Relaxed crystal structures

Cd3BeTe4 (P-43m), relaxed in HSE06:
{"group": "P-43m", "cell": {"a": 6.328}, "sites": [["Cd", "3c", 0, 0.5, 0.5], ["Be", "1a", 0, 0, 0], ["Te", "4e", 0.2271, 0.2271, 0.2271]]}

Cd3BeTe4 (I-42m), relaxed in HSE06:
{"group": "I-42m", "cell": {"a": 6.334, "c": 12.582}, "sites": [["Be", "2a", 0, 0, 0], ["Cd", "2b", 0, 0, 0.5], ["Cd", "4d", 0, 0.5, 0.25], ["Te", "8i", 0.2239, 0.2239, 0.114]]}

Ba3Lu2O6 (I4/mmm), relaxed in HSE06:
{"group": "I4/mmm", "cell": {"a": 4.303, "c": 21.424}, "sites": [["Ba", "2a", 0, 0, 0], ["Ba", "4e", 0, 0, 0.1829], ["Lu", "4e", 0, 0, 0.398], ["O", "4e", 0, 0, 0.3015], ["O", "8g", 0, 0.5, 0.0836]]}

Ba3Lu2O6 (Cmce), relaxed in HSE06:
{"group": "Cmce", "cell": {"a": 6.087, "b": 21.387, "c": 6.101}, "sites": [["Ba", "4a", 0, 0, 0], ["Ba", "8f", 0, 0.1831, 0.9926], ["Lu", "8f", 0, 0.3978, 0.0031], ["O", "8f", 0, 0.3016, 0.0383], ["O", "8e", 0.25, 0.0888, 0.25], ["O", "8e", 0.25, 0.9208, 0.25]]}

Ba4Bi2O (I4mm), relaxed in HSE06:
{"group": "I4mm", "cell": {"a": 5.274, "c": 18.98}, "sites": [["Ba", "2a", 0, 0, 0], ["Ba", "2a", 0, 0, 0.3443], ["Ba", "4b", 0, 0.5, 0.1613], ["Bi", "2a", 0, 0, 0.5268], ["Bi", "2a", 0, 0, 0.8004], ["O", "2a", 0, 0, 0.1407]]}

Sr3Ge2O7 (I4/mmm), relaxed in HSE06:
{"group": "I4/mmm", "cell": {"a": 3.819, "c": 19.896}, "sites": [["Sr", "2a", 0, 0, 0], ["Sr", "4e", 0, 0, 0.1836], ["Ge", "4e", 0, 0, 0.404], ["O", "2b", 0, 0, 0.5], ["O", "4e", 0, 0, 0.3096], ["O", "8g", 0, 0.5, 0.0947]]}
